Relaxed structures: amorphous SiO2/HfO2 with an oxide layer of 75% Ba and 25% Mo

Each slab has the added oxide between SiO2 below and HfO2 above. Learned potentials melted, quenched and relaxed it. DFT then relaxed only its middle, for up to 12 steps.

A slab (Ba6Hf24Mo2O108Si24), relaxed in r2SCAN:
164
Lattice="10.5 0 0 0 10.5 0 0 0 30" pbc="T T F"
O 8.34 2.939 5.181
O 9.342 5.638 5.42
O 2.795 9.296 5.611
O 0.24 7.899 5.745
O 4.373 0.968 5.769
O 0.444 3.66 5.779
Si 9.357 4.074 5.867
O 2.63 5.498 5.885
O 7.881 7.636 6.141
O 5.598 9.187 6.191
O 5.832 3.13 6.309
Si 9.432 7.019 6.288
Si 4.148 9.952 6.316
O 2.979 3.093 6.386
Si 1.805 4.212 6.511
O 5.072 6.774 6.479
Si 1.552 8.604 6.484
Si 4.413 2.364 6.617
Si 7.42 2.819 6.589
Si 6.339 7.835 6.755
Si 3.541 6.37 6.934
O 8.438 3.956 7.265
O 2.469 7.542 7.348
O 0.802 9.751 7.347
O 7.462 1.465 7.522
O 9.897 6.681 7.828
O 3.784 10.035 7.909
O 1.189 4.68 7.968
O 4.423 2.023 8.206
O 3.766 5.393 8.208
O 6.7 7.83 8.333
Si 0.62 0.262 8.587
O 9.77 1.144 8.573
O 1.883 1.278 8.587
Si 3.447 0.871 8.77
Si 0.252 5.694 8.829
Si 8.202 1.289 8.977
O 5.928 5.445 9.494
O 8.039 2.803 9.631
O 8.228 5.833 9.58
Si 6.901 6.75 9.575
O 10.108 4.416 9.736
Si 4.343 5.372 9.654
O 0.542 9.796 9.864
O 0.965 6.61 9.976
O 7.645 0.265 10.078
Si 8.533 4.298 10.087
O 3.779 4.043 10.342
O 3.687 0.665 10.364
O 3.986 6.683 10.503
O 6.834 7.554 10.949
Si 0.383 9.817 11.468
Si 0.88 6.83 11.627
Si 7.89 0.28 11.718
O 8.127 4.207 11.679
O 9.517 0.108 11.899
Si 3.2 0.81 11.937
Si 4.108 3.689 11.884
O 0.166 8.292 11.92
O 1.616 0.264 11.968
O 5.617 3.183 11.963
Si 3.826 6.705 12.111
O 3.039 2.507 12.23
Ba 0.294 2.85 12.315
O 0.204 5.592 12.334
O 2.327 7.179 12.329
O 7.68 1.72 12.424
O 6.95 9.669 12.394
Si 6.538 8.059 12.476
Si 7.11 3.259 12.607
O 3.958 5.13 12.696
O 4.933 7.692 12.733
O 4.12 0.269 13.063
O 7.332 7.446 13.686
O 7.115 3.827 14.067
Ba 9.165 5.81 14.356
O 1.221 1.562 14.507
O 9.927 3.314 14.586
O 1.366 6.549 15.171
O 2.186 9.291 15.239
O 9.813 8.453 15.37
Ba 3.656 0.973 15.47
Mo 0.641 2.639 15.812
Mo 1.004 8.145 15.799
Ba 3.987 5.731 15.857
Ba 7.221 9.055 15.939
O 2.191 3.426 16.081
Ba 7.493 2.811 16.423
O 5.905 0.653 16.789
O 5.519 7.529 16.837
O 0.286 1.26 17.041
O 5.298 4.006 16.973
O 10.132 3.952 16.985
O 1.143 8.008 17.591
O 6.833 9.287 18.584
Hf 5.553 0.552 18.731
O 3.98 2.092 18.728
O 3.95 5.973 18.698
O 9.062 2.346 18.833
O 6.491 2.436 18.822
O 6.495 5.747 18.809
O 9.176 5.977 18.818
Hf 5.487 7.588 18.777
O 4.203 9.377 18.782
Hf 5.244 4.093 18.907
Hf 10.269 4.142 18.939
O 9.639 9.378 18.917
Hf 10.456 0.826 19.057
Hf 0.048 7.449 19.249
O 1.159 5.562 19.375
O 1.068 2.689 19.539
O 1.723 0.285 19.857
Hf 2.838 2.143 20.299
Hf 2.851 6.013 20.337
Hf 8.017 9.343 20.298
O 6.838 0.534 20.428
Hf 7.787 2.386 20.421
Hf 7.791 5.825 20.38
O 1.667 7.82 20.364
Hf 3.031 9.346 20.391
O 6.856 7.643 20.474
O 3.719 4.076 20.634
O 6.649 4.103 20.675
O 9.374 0.666 20.826
O 9.245 4.128 20.786
O 4.163 7.582 20.815
O 4.094 0.577 20.897
O 9.357 7.612 20.875
O 2.906 2.355 22.499
O 8.157 2.355 22.489
O 2.907 5.854 22.5
O 8.158 5.854 22.489
O 2.906 9.356 22.5
O 8.157 9.356 22.49
O 0.184 2.352 22.689
O 5.432 2.35 22.694
O 5.432 5.849 22.692
O 0.185 5.852 22.687
O 0.183 9.35 22.691
O 5.432 9.35 22.694
Hf 4.319 0.601 22.986
Hf 9.571 0.601 22.974
Hf 4.319 4.1 22.986
Hf 9.571 4.101 22.974
Hf 4.32 7.6 22.985
Hf 9.571 7.6 22.974
Hf 1.654 2.35 24.082
Hf 6.908 2.349 24.076
Hf 1.653 5.85 24.081
Hf 6.907 5.849 24.075
Hf 1.654 9.349 24.082
Hf 6.908 9.349 24.076
O 8.201 0.603 24.446
O 8.2 4.102 24.444
O 8.2 7.602 24.444
O 0.507 0.6 24.502
O 2.948 0.604 24.459
O 5.761 0.6 24.507
O 0.507 4.102 24.503
O 2.948 4.101 24.457
O 5.761 4.1 24.507
O 0.506 7.599 24.504
O 2.948 7.603 24.456
O 5.76 7.599 24.507

A slab (Ba6Hf24Mo2O108Si24), relaxed in r2SCAN:
164
Lattice="10.5 0 0 0 10.5 0 0 0 30" pbc="T T F"
O 6.88 1.986 5.308
O 9.453 3.037 5.297
O 0.9 5.006 5.401
O 8.8 5.603 5.522
O 7.811 8.13 5.543
O 8.746 0.333 5.681
O 3.539 5.602 5.699
O 6.226 5.941 5.801
Si 8.409 1.913 5.884
Si 9.922 4.499 5.918
O 1.839 7.519 5.912
O 4.389 0.881 5.96
O 4.967 3.49 6.007
Si 7.684 6.596 6.144
Si 5.539 1.998 6.231
Si 2.026 5.938 6.165
O 10.185 8.838 6.23
O 2.057 10.131 6.212
Si 4.941 5.082 6.317
Si 8.664 9.329 6.291
Si 1.22 8.806 6.654
Si 3.386 0.126 7.002
O 8.416 2.32 7.455
O 10.035 4.465 7.546
O 3.985 9.291 7.687
O 5.978 1.661 7.776
O 1.813 5.718 7.766
O 7.998 6.759 7.759
O 8.048 9.364 7.811
O 4.933 5.23 7.921
O 3.024 1.074 8.245
O 1.68 3.224 8.344
O 1.264 8.725 8.276
Si 0.859 4.606 8.46
O 5.887 7.891 8.47
Si 7.259 2.281 8.57
Si 7.469 8.053 8.611
Si 4.512 8.521 8.989
Si 2.744 2.343 9.15
O 6.689 3.698 9.199
Si 5.191 4.385 9.276
O 3.299 7.43 9.343
Si 1.691 7.577 9.422
O 4.097 3.173 9.506
O 7.806 1.299 9.685
O 0.963 5.988 9.736
O 0.228 3.911 10.127
O 8.02 8.068 10.13
O 4.746 9.51 10.205
O 1.971 1.912 10.544
O 5.081 5.395 10.544
O 1.121 8.207 10.809
Si 0.581 2.551 11.121
Si 8.259 1.266 11.242
O 9.895 1.502 11.26
Si 0.986 5.013 11.287
O 2.611 5.091 11.507
Si 7.966 8.625 11.686
O 7.853 10.262 11.701
Si 4.122 5.664 11.866
Ba 5.142 0.487 12.009
O 7.375 2.276 12.052
O 0.04 6.056 12.092
Si 0.349 7.674 12.14
O 0.802 3.601 12.341
O 3.783 7.215 12.304
O 9.453 8.4 12.34
O 6.811 8.007 12.56
Ba 7.594 4.745 12.737
O 4.837 4.962 13.104
O 1.368 7.86 13.369
Si 2.973 7.793 13.602
O 3.422 9.41 13.651
O 3.151 1.694 13.949
O 0.727 0.164 14.193
Mo 2.403 0.232 14.573
O 7.121 3.037 14.747
Ba 2.841 4.267 14.713
O 8.113 6.083 14.754
Ba 6.034 7.372 14.901
O 3.323 7.061 14.966
O 4.728 3.093 16.052
Mo 6.445 3.002 16.327
O 10.395 7.601 16.29
Ba 9.43 10.017 16.279
O 2.656 10.392 16.257
O 9.885 4.293 16.385
Hf 9.029 6.261 16.457
O 0.794 1.806 16.752
O 7.628 7.954 16.84
O 7.008 1.372 16.972
O 7.048 4.594 17.002
Si 0.459 3.359 17.08
O 1.878 4.204 17.179
Ba 2.08 8.074 17.623
O 8.599 6.193 18.571
O 0.422 10.005 18.58
O 5.735 2.987 18.736
O 0.274 3.112 18.746
O 8.335 10.027 18.677
Hf 1.565 1.137 18.782
O 5.989 6.465 18.821
Hf 7.238 8.189 18.777
O 5.841 9.771 18.781
O 8.197 2.865 18.912
O 0.849 6.248 18.918
Hf 7.067 1.109 19.095
Hf 7.224 4.692 19.116
O 3.126 0.053 19.158
Hf 1.824 4.552 19.225
O 2.772 2.645 19.59
O 3.599 4.978 19.933
O 3.544 7.983 19.877
Hf 4.575 3.056 20.302
Hf 9.902 6.463 20.295
O 8.609 8.093 20.274
Hf 4.516 9.73 20.268
Hf 9.771 9.838 20.274
Hf 9.552 2.87 20.423
Hf 4.764 6.554 20.39
O 8.481 1.085 20.64
O 0.584 1.181 20.64
O 8.636 4.715 20.608
O 5.593 1.182 20.687
O 5.932 4.641 20.817
O 0.652 4.555 20.869
O 0.515 8.205 20.858
O 5.95 8.201 20.86
O 4.686 2.913 22.471
O 9.935 2.908 22.462
O 4.686 6.413 22.469
O 9.934 6.412 22.462
O 4.687 9.916 22.47
O 9.936 9.913 22.466
O 1.966 2.915 22.658
O 7.215 2.916 22.664
O 1.965 6.413 22.662
O 7.215 6.417 22.669
O 1.966 9.912 22.661
O 7.216 9.918 22.664
Hf 0.851 1.163 22.943
Hf 0.853 4.662 22.944
Hf 0.853 8.163 22.946
Hf 6.1 1.166 22.953
Hf 6.103 4.665 22.954
Hf 6.104 8.167 22.952
Hf 3.437 2.913 24.053
Hf 8.691 2.913 24.051
Hf 3.439 6.412 24.054
Hf 8.693 6.413 24.054
Hf 3.439 9.913 24.053
Hf 8.69 9.915 24.053
O 4.736 1.163 24.43
O 9.988 1.164 24.422
O 4.737 4.664 24.429
O 9.989 4.661 24.419
O 4.737 8.163 24.426
O 9.989 8.158 24.422
O 2.294 1.165 24.469
O 7.545 1.167 24.478
O 2.294 4.663 24.475
O 7.547 4.664 24.48
O 2.294 8.164 24.476
O 7.547 8.169 24.48

A slab (Ba6Hf24Mo2O108Si24), relaxed in r2SCAN:
164
Lattice="10.5 0 0 0 10.5 0 0 0 31" pbc="T T F"
O 8.882 0.385 5.496
O 0.942 1.291 5.59
O 3.593 0.827 5.723
O 0.524 9.231 5.719
O 6.196 0.616 5.809
O 0.556 6.672 5.95
Si 10.387 0.167 6.076
O 2.601 3.229 6.231
Si 7.65 1.052 6.342
Si 2.325 1.642 6.332
O 7.774 2.646 6.289
O 9.667 4.363 6.447
O 2.803 8.039 6.455
O 5.389 7.23 6.638
Si 1.197 8.036 6.571
Si 4.857 0.524 6.707
O 7.023 5.058 6.712
O 4.294 5.002 7.043
Si 0.125 5.529 7.017
Si 8.195 3.984 7.068
Si 5.708 5.776 7.3
Si 4.173 8.086 7.316
Si 2.924 4.26 7.447
O 4.696 9.592 7.408
O 10.269 0.291 7.686
O 1.544 5.079 7.677
O 7.701 0.554 7.894
O 2.305 1.253 7.935
O 4.858 1.587 7.965
O 9.619 6.216 8.111
O 0.794 8.129 8.169
O 8.791 8.791 8.591
Si 8.999 10.402 8.597
O 8.339 3.732 8.665
Si 3.509 1.893 8.842
O 3.883 7.493 8.809
Si 9.894 7.629 8.847
O 3.242 3.494 8.852
O 5.988 5.991 8.887
Si 4.858 6.734 9.872
O 9.072 0.188 10.147
Si 8.334 3.367 10.264
O 3.484 1.568 10.391
O 10.257 7.627 10.442
O 7.341 2.07 10.52
O 9.882 2.754 10.661
O 4.053 5.651 10.687
O 5.503 7.97 10.76
Ba 1.713 4.406 11.001
Si 7.921 0.711 11.167
O 7.771 4.462 11.243
O 6.613 10.299 11.364
O 1.284 0.883 11.621
Si 5.381 9.271 11.706
O 3.874 9.947 11.699
Si 2.972 0.848 11.784
Si 10.387 1.778 11.966
Si 0.081 7.202 11.991
O 10.359 5.65 12.094
O 8.974 0.988 12.405
Ba 5.315 4.349 12.466
O 1.614 7.495 12.558
O 9.568 8.027 13.044
O 3.444 1.685 13.056
O 0.27 2.804 13.108
O 4.196 6.949 13.219
O 5.746 8.943 13.267
O 2.508 5.046 13.36
Ba 8.737 4.538 13.585
O 6.765 6.402 13.569
Si 2.626 6.635 13.558
Si 5.616 7.426 13.934
O 6.444 2.823 14.454
Ba 2.011 3.011 14.91
Mo 9.354 8.265 14.882
Ba 5.208 0.527 15.028
O 2.469 7.054 15.15
O 7.919 9.076 15.397
O 0.155 9.232 15.436
O 4.974 4.71 15.457
O 5.272 7.633 15.503
Si 6.237 3.727 15.757
O 9.491 6.718 15.812
O 7.556 4.655 16.07
O 8.63 0.962 16.156
Hf 3.998 6.232 16.246
O 3.199 1.421 16.547
O 2.622 4.797 16.846
O 5.962 2.877 17.113
O 0.072 4.302 17.138
Hf 8.877 5.322 17.334
O 6.247 10.316 17.426
Mo 7.98 0.091 17.466
Ba 1.618 8.479 17.606
Si 1.474 4.605 17.924
O 4.107 6.847 18.105
O 8.874 9.24 18.267
Hf 3.043 1.286 18.422
O 3.689 9.896 18.458
O 1.273 0.306 18.826
O 7.955 1.376 18.834
O 1.865 3.242 18.817
O 8.148 4.076 18.801
O 1.224 5.952 18.821
O 8.556 6.578 18.834
Hf 6.287 3.035 19.064
O 6.336 8.243 19.276
O 4.981 1.48 19.415
O 5.426 4.702 19.564
Hf 5.163 9.85 19.724
Hf 5.107 6.69 19.798
Hf 8.282 8.249 20.192
O 1.366 8.348 20.334
Hf 8.521 5.121 20.523
O 4.061 8.295 20.578
Hf 8.587 1.14 20.735
O 9.574 9.838 20.687
Hf 1.067 10.299 20.706
O 2.63 1.377 20.819
Hf 1.43 3.152 20.815
O 10.431 4.503 20.824
Hf 1.073 6.445 20.804
O 7.028 10.168 20.894
O 10.485 1.696 21.027
O 7.325 2.955 20.989
O 2.592 4.895 20.977
O 6.996 6.539 20.972
O 9.622 6.89 20.977
O 4.691 10.167 22.02
O 4.665 3.073 22.142
O 4.663 6.494 22.092
O 8.099 4.852 22.592
O 8.038 8.366 22.583
O 2.202 10.015 22.64
O 8.07 1.25 22.677
Hf 3.686 1.35 22.678
O 2.217 3.058 22.743
Hf 3.705 4.784 22.706
O 2.156 6.763 22.658
Hf 3.729 8.341 22.657
Hf 6.603 3.081 22.978
Hf 6.602 6.585 22.977
Hf 6.603 10.082 22.981
O 5.713 1.332 23.603
O 10.188 3.072 23.634
O 5.714 4.832 23.596
O 10.187 6.578 23.637
O 5.712 8.332 23.604
O 10.187 10.076 23.646
Hf 9.126 4.831 24.337
Hf 9.125 8.331 24.346
Hf 9.125 1.33 24.35
O 2.765 1.328 24.523
O 2.767 4.832 24.522
O 2.769 8.331 24.534
Hf 1.438 3.077 24.57
Hf 1.439 6.579 24.573
Hf 1.44 10.076 24.576
O 7.911 3.08 24.697
O 7.909 6.574 24.693
O 7.908 10.076 24.703
O 0.399 1.33 25.419
O 0.4 4.825 25.41
O 0.398 8.325 25.418

A slab (Ba6Hf24Mo2O108Si24), relaxed in r2SCAN:
164
Lattice="10.5 0 0 0 10.5 0 0 0 30" pbc="T T F"
O 8.595 2.858 5.224
O 0.786 3.398 5.4
O 10.207 0.818 5.488
O 5.875 2.416 5.545
O 2.65 5.409 5.562
O 3.262 2.797 5.699
Si 10.053 2.413 5.826
O 3.583 8.041 5.772
O 1.741 9.798 5.764
O 4.184 0.282 5.984
Si 7.246 3.088 6.125
Si 2.167 3.931 6.103
Si 4.482 1.883 6.229
O 9.866 8.601 6.182
O 5.073 6.066 6.336
Si 0.245 10.005 6.298
O 7.181 4.684 6.408
Si 3.532 6.531 6.376
O 7.477 7.368 6.374
Si 3.209 9.513 6.36
Si 6.567 6.095 6.911
Si 8.673 8.107 7.206
O 10.048 2.59 7.436
O 7.49 2.323 7.534
O 2.063 4.099 7.738
O 4.572 2.184 7.819
O 2.935 6.519 7.897
O 0.291 10.341 7.889
O 3.147 9.309 7.962
O 8.343 9.506 8.001
Si 8.811 2.454 8.456
O 6.499 6.269 8.532
O 8.938 7.068 8.475
Si 2.335 5.307 8.809
Si 9.527 10.202 8.898
O 8.942 1.121 9.383
Si 4.849 2.059 9.41
Si 3.539 9.973 9.389
O 4.894 0.415 9.539
O 8.661 3.614 9.522
Si 7.687 6.675 9.539
O 0.936 5.533 9.646
O 2.229 0.382 9.681
O 6.14 2.931 9.991
O 3.49 5.184 9.967
O 3.537 2.542 10.218
O 10.066 9.491 10.209
Si 7.405 3.839 10.542
O 7.483 7.931 10.508
O 3.736 8.791 10.461
O 7.495 5.45 10.597
Si 2.343 1.575 10.781
O 1.004 2.277 11.226
Si 0.615 5.744 11.236
O 0.024 7.232 11.432
Si 3.611 5.426 11.597
Si 10.249 8.769 11.632
O 4.424 6.82 11.933
Si 4.373 8.439 11.912
O 7.824 3.379 12.045
O 10.033 4.813 11.983
O 2.014 5.651 12.032
O 2.986 0.802 12.07
Si 7.299 8.223 12.126
O 5.876 9.076 12.109
Ba 9.288 1.12 12.177
O 8.796 8.999 12.371
O 0.864 9.591 12.467
O 4.155 4.3 12.557
Si 8.981 4.138 13.079
O 3.384 8.975 13.096
Si 2.312 10.22 13.103
O 7.231 7.167 13.258
Ba 1.812 3.352 13.575
O 9.763 2.889 13.736
O 8.264 4.954 14.208
O 2.023 0.543 14.415
Ba 5.698 5.482 14.621
O 0.567 5.51 14.769
Ba 9.112 7.308 15.091
O 8.131 10.03 15.051
O 3.197 5.937 15.446
Ba 8.275 2.397 16.078
Mo 1.642 5.735 16.157
Hf 6.747 9.523 16.248
Ba 3.268 1.551 16.395
O 6.349 7.572 16.444
O 5.997 3.782 16.532
O 5.627 0.562 16.625
O 1.506 3.918 16.626
O 0.861 7.342 16.637
O 0.702 0.57 17.098
O 7.473 9.59 18.084
O 9.685 2.714 18.249
O 7.282 5.663 18.31
O 2.036 5.755 18.256
O 7.148 2.192 18.435
O 4.725 5.739 18.368
O 10.031 5.724 18.448
O 2.08 9.226 18.385
O 4.561 2.179 18.514
Hf 6.014 3.993 18.476
Hf 6.023 7.294 18.493
O 4.906 9.164 18.487
O 10.116 9.173 18.554
O 1.744 2.057 18.699
Hf 0.739 3.946 18.703
Mo 0.923 0.192 18.755
Hf 5.987 0.564 18.786
Hf 0.795 7.422 18.779
Hf 8.602 2.337 19.907
Hf 3.445 5.688 19.937
Hf 8.614 5.718 19.906
O 7.509 7.58 19.905
Hf 8.62 9.273 19.92
Hf 3.528 9.118 19.963
Hf 3.306 2.252 20.053
O 2.228 4.026 20.137
O 7.491 4.005 20.14
O 2.291 0.33 20.188
O 7.531 0.464 20.224
O 10.128 0.57 20.188
O 2.284 7.435 20.165
O 4.772 0.445 20.432
O 4.744 3.982 20.362
O 10.043 3.982 20.43
O 4.819 7.403 20.376
O 10.013 7.442 20.416
O 3.663 2.216 22.065
O 8.914 2.222 22.059
O 3.659 5.72 22.062
O 8.908 5.722 22.06
O 3.662 9.22 22.065
O 8.911 9.214 22.062
O 0.939 2.215 22.261
O 6.191 2.216 22.251
O 0.937 5.717 22.265
O 6.187 5.716 22.253
O 0.939 9.21 22.263
O 6.188 9.217 22.253
Hf 5.072 0.467 22.547
Hf 10.326 0.464 22.546
Hf 5.073 3.966 22.543
Hf 10.324 3.966 22.546
Hf 5.072 7.466 22.542
Hf 10.323 7.463 22.552
Hf 2.41 2.214 23.65
Hf 7.66 2.216 23.642
Hf 7.657 5.716 23.644
Hf 7.658 9.215 23.644
Hf 2.411 5.714 23.651
Hf 2.41 9.213 23.652
O 3.704 0.468 24.022
O 8.952 0.469 24.012
O 3.703 3.965 24.016
O 8.951 3.968 24.015
O 3.706 7.466 24.019
O 8.952 7.465 24.024
O 1.262 0.462 24.075
O 6.511 0.467 24.07
O 1.262 3.965 24.077
O 6.51 3.966 24.07
O 1.264 7.463 24.083
O 6.511 7.467 24.068

A slab (Ba6Hf24Mo2O108Si24), relaxed in r2SCAN:
164
Lattice="10.5 0 0 0 10.5 0 0 0 30" pbc="T T F"
O 2.804 2.815 5.299
O 8.186 3.61 5.281
O 5.684 2.677 5.447
O 4.209 0.537 5.51
O 9.304 6.249 5.537
O 0.268 4.088 5.62
O 7.726 0.898 5.665
O 0.856 7.983 5.722
Si 4.201 2.12 5.872
O 6.186 9.282 5.943
Si 7.235 2.443 5.955
Si 9.264 4.665 5.954
O 3.549 8.567 6.03
O 8.827 8.846 5.963
Si 1.425 3.113 6.191
Si 9.853 7.605 6.273
Si 4.667 9.713 6.331
Si 7.643 9.903 6.356
O 0.707 1.694 6.585
Si 2.077 8.446 6.705
O 1.689 9.894 7.31
O 4.124 2.274 7.478
O 8.797 4.752 7.508
O 7.365 2.613 7.577
O 1.978 3.761 7.576
Si 0.971 0.713 7.868
O 2.145 7.383 7.938
O 10.065 7.369 7.9
O 4.688 10.034 7.919
O 7.71 10.076 7.967
Si 2.926 2.761 8.445
Si 7.881 3.848 8.495
O 10.11 0.345 8.63
O 1.993 1.491 8.875
Si 0.854 7.152 8.903
O 6.55 4.527 9.128
Si 8.678 10.361 9.227
Si 4.756 10.093 9.502
O 3.615 3.536 9.634
O 0.863 5.686 9.626
O 8.882 3.547 9.735
O 7.999 1.049 10.137
O 4.81 1.104 10.115
O 0.896 8.2 10.127
O 8.767 9.107 10.225
O 3.499 9.369 10.245
O 6.058 9.375 10.15
O 6.314 6.822 10.275
Si 6.291 5.253 10.547
Si 3.655 3.898 11.188
Si 1.031 5.405 11.219
Si 6.215 8.144 11.188
Si 8.832 3.93 11.301
O 4.905 4.915 11.306
O 2.177 4.337 11.554
O 7.497 4.814 11.563
Si 4.849 1.341 11.725
Si 7.871 1.264 11.73
O 10.141 4.727 11.78
Si 0.832 8.288 11.796
Si 8.948 9.092 11.886
Si 3.651 9.161 11.859
O 0.064 9.822 11.914
O 3.946 2.61 12.125
O 1.391 6.68 12.092
O 4.829 8.051 12.099
O 6.365 1.68 12.182
O 8.809 2.542 12.162
O 7.438 8.253 12.198
O 4.247 0.055 12.5
O 9.808 7.769 12.461
O 8.335 0.009 12.587
O 2.249 8.887 12.552
Ba 0.473 1.119 13.852
O 3.774 5.519 14.159
O 1.417 3.976 14.258
Ba 9.881 5.855 14.385
Ba 6.232 6.513 14.389
O 7.809 4.622 14.754
O 6.484 9.452 14.855
Mo 2.607 4.793 15.262
O 8.764 0.53 15.469
Ba 6.783 2.614 15.487
O 2.143 0.898 15.632
O 1.814 6.312 15.806
O 8.809 8.084 15.786
O 4.009 3.552 15.86
Mo 7.838 9.575 15.937
Ba 3.743 9.137 16
O 5.496 7.304 16.657
O 4.746 0.787 16.804
Hf 3.091 2.056 16.854
O 1.681 3.852 16.988
O 7.083 9.864 17.541
Ba 0.454 7.387 17.811
O 2.003 9.463 18.337
O 6.904 2.244 18.444
O 9.794 5.219 18.445
O 1.836 1.817 18.528
O 9.671 9.395 18.538
O 9.789 1.976 18.583
O 4.386 5.426 18.635
O 6.968 5.398 18.579
Hf 5.65 7.096 18.558
Hf 5.649 0.484 18.665
O 4.354 2.325 18.674
Hf 0.497 3.625 18.662
O 4.703 9.055 18.664
Hf 0.575 0.268 19.047
Hf 5.804 3.853 19.146
O 7.309 7.598 19.612
O 2.096 7.244 19.839
O 1.988 3.954 19.994
Hf 8.53 5.548 20.014
Hf 3.16 9.033 20.024
O 7.259 0.247 20.052
Hf 8.366 2.041 20.091
Hf 8.509 9.066 20.133
Hf 3.076 2.051 20.224
Hf 3.17 5.645 20.216
O 1.962 0.261 20.543
O 4.497 0.436 20.461
O 7.268 3.782 20.501
O 9.782 3.762 20.543
O 4.548 7.268 20.578
O 9.641 7.264 20.586
O 9.769 0.372 20.657
O 4.479 3.799 20.699
O 3.351 2.055 22.251
O 8.602 2.063 22.254
O 3.356 5.561 22.25
O 8.604 5.559 22.256
O 3.354 9.066 22.255
O 8.606 9.059 22.255
O 5.88 2.058 22.448
O 0.632 5.559 22.444
O 5.884 9.06 22.446
O 0.63 2.061 22.451
O 5.882 5.561 22.452
O 0.632 9.059 22.453
Hf 4.765 0.308 22.738
Hf 10.018 0.309 22.739
Hf 4.769 3.809 22.734
Hf 10.016 3.81 22.739
Hf 4.77 7.311 22.736
Hf 10.018 7.308 22.739
Hf 2.103 2.058 23.838
Hf 7.351 2.058 23.838
Hf 2.104 5.558 23.834
Hf 7.354 5.559 23.842
Hf 2.104 9.059 23.84
Hf 7.353 9.059 23.838
O 3.397 0.311 24.214
O 8.645 0.312 24.209
O 3.398 3.808 24.204
O 8.647 3.811 24.214
O 3.398 7.311 24.206
O 8.648 7.309 24.212
O 0.955 0.31 24.266
O 6.204 0.309 24.265
O 0.957 3.812 24.264
O 6.206 3.809 24.263
O 0.957 7.306 24.265
O 6.207 7.313 24.266

A slab (Ba6Hf24Mo2O108Si24), relaxed in r2SCAN:
164
Lattice="10.5 0 0 0 10.5 0 0 0 30" pbc="T T F"
O 7.322 1.73 5.279
O 6.641 9.567 5.359
O 9.236 10.458 5.388
O 7.495 7.1 5.545
O 0.609 8.67 5.504
O 7.77 4.581 5.597
O 1.306 0.767 5.748
Si 7.697 0.242 5.831
O 10.034 6.24 5.811
O 4.83 7.526 5.947
O 2.22 6.694 6.005
Si 0.179 10.134 6.042
Si 6.352 8.117 6.091
O 3.028 2.708 6.218
Si 7.357 3.101 6.186
Si 8.454 5.959 6.187
O 4.219 4.967 6.307
Si 0.727 7.261 6.305
Si 3.73 6.478 6.571
O 5.844 3.1 6.803
Si 1.938 1.7 6.92
Si 4.263 3.494 6.974
O 8.655 2.882 7.114
O 7.672 0.173 7.466
O 0.671 2.4 7.721
O 6.643 8.289 7.674
O 0.143 10.117 7.673
O 8.443 6.073 7.82
O 0.541 7.594 7.905
O 2.887 0.908 8.006
O 3.634 6.554 8.169
Si 9.725 2.888 8.302
Si 7.491 9.409 8.475
O 3.903 3.24 8.566
Si 0.024 8.908 8.753
O 10.012 4.357 8.936
O 8.903 8.75 8.859
Si 3.522 1.806 9.222
Si 8.85 5.423 9.223
O 9.324 1.951 9.569
O 7.512 4.648 9.734
Si 3.547 6.091 9.749
O 4.769 0.971 9.754
O 6.878 9.992 9.832
O 4.98 5.428 10.102
O 2.392 4.986 10.2
O 0.532 9.163 10.252
O 9.403 6.406 10.383
O 2.604 2.226 10.473
O 3.41 7.476 10.6
Si 5.763 0.196 10.735
Si 6.393 5.173 10.79
Si 9.749 2.13 11.131
Si 2.067 3.651 11.152
O 0.472 3.186 11.323
O 6.983 6.607 11.331
O 5.049 9.499 11.54
Si 8.564 7.003 11.648
O 8.693 8.667 11.581
Si 10.125 9.486 11.592
O 10.008 0.611 11.698
O 6.352 1.258 11.817
O 6.226 3.993 11.893
Si 3.98 8.291 11.9
O 8.54 2.758 12.006
Si 6.968 2.636 12.49
O 2.763 9.167 12.547
O 2.707 3.781 12.596
O 4.692 7.338 12.949
O 0.277 8.894 12.915
O 8.842 6.516 13.122
Si 1.688 8.752 13.733
Ba 2.917 1.363 13.774
Ba 6.793 8.43 13.856
O 6.911 2.7 14.061
Ba 3.748 5.441 14.35
O 1.899 7.303 14.375
Ba 8.657 4.542 14.667
O 4.623 10.005 14.661
O 1.668 9.891 14.871
O 2.389 3.341 15.54
O 6.643 6.425 15.46
O 10.461 2.332 16.12
Mo 4.856 10.046 16.39
O 6.606 9.999 16.391
O 0.491 5.081 16.532
Ba 1.251 8.076 16.742
Mo 1.144 3.464 16.755
O 4.074 1.1 16.885
O 4.507 4.993 17.047
O 4.045 8.522 17.004
Hf 6.321 5.797 17.203
O 7.796 4.412 17.369
Ba 8.571 1.302 17.693
O 2.263 3.163 18.288
O 10.187 3.367 18.64
O 7.691 6.767 18.635
O 2.556 6.683 18.735
O 10.335 9.708 18.651
O 5.126 6.663 18.834
O 10.247 6.678 18.828
O 7.66 9.776 18.795
O 2.503 10.061 18.776
O 4.835 3.088 18.937
Hf 9.015 5.006 18.944
O 5.023 10.151 18.853
Hf 3.716 1.311 19.01
Hf 3.74 4.924 18.959
Hf 3.716 8.406 19.185
Hf 8.919 8.363 19.315
O 7.324 1.562 20.021
O 7.413 4.737 20.197
O 2.197 1.498 20.318
Hf 0.872 3.06 20.305
Hf 1.004 10.153 20.263
Hf 6.44 10.183 20.316
Hf 6.171 3.081 20.422
O 2.15 4.759 20.352
Hf 1.147 6.582 20.352
Hf 6.376 6.643 20.421
O 2.2 8.358 20.58
O 4.89 1.318 20.812
O 10.249 1.341 20.792
O 10.117 4.89 20.787
O 4.894 4.962 20.77
O 4.972 8.345 20.788
O 7.508 8.307 20.799
O 10.208 8.378 20.871
O 0.825 3.11 22.471
O 6.073 3.115 22.464
O 0.826 6.616 22.47
O 6.074 6.611 22.462
O 0.826 10.112 22.474
O 6.075 10.112 22.464
O 3.544 3.113 22.656
O 8.799 3.114 22.664
O 3.548 6.613 22.664
O 8.797 6.616 22.659
O 3.547 10.116 22.657
O 8.8 10.113 22.664
Hf 4.664 1.365 22.943
Hf 4.661 4.862 22.946
Hf 9.911 4.866 22.949
Hf 4.664 8.365 22.944
Hf 9.915 1.364 22.956
Hf 9.916 8.363 22.955
Hf 7.325 6.612 24.049
Hf 2.078 3.111 24.054
Hf 7.325 3.113 24.05
Hf 2.078 6.613 24.055
Hf 2.082 10.112 24.055
Hf 7.328 10.111 24.05
O 0.783 1.364 24.432
O 6.031 1.366 24.417
O 0.78 4.867 24.422
O 6.027 4.864 24.421
O 0.786 8.362 24.43
O 6.032 8.364 24.418
O 3.227 1.363 24.473
O 8.472 1.363 24.477
O 3.222 4.859 24.474
O 8.47 4.866 24.473
O 3.228 8.366 24.473
O 8.474 8.361 24.477
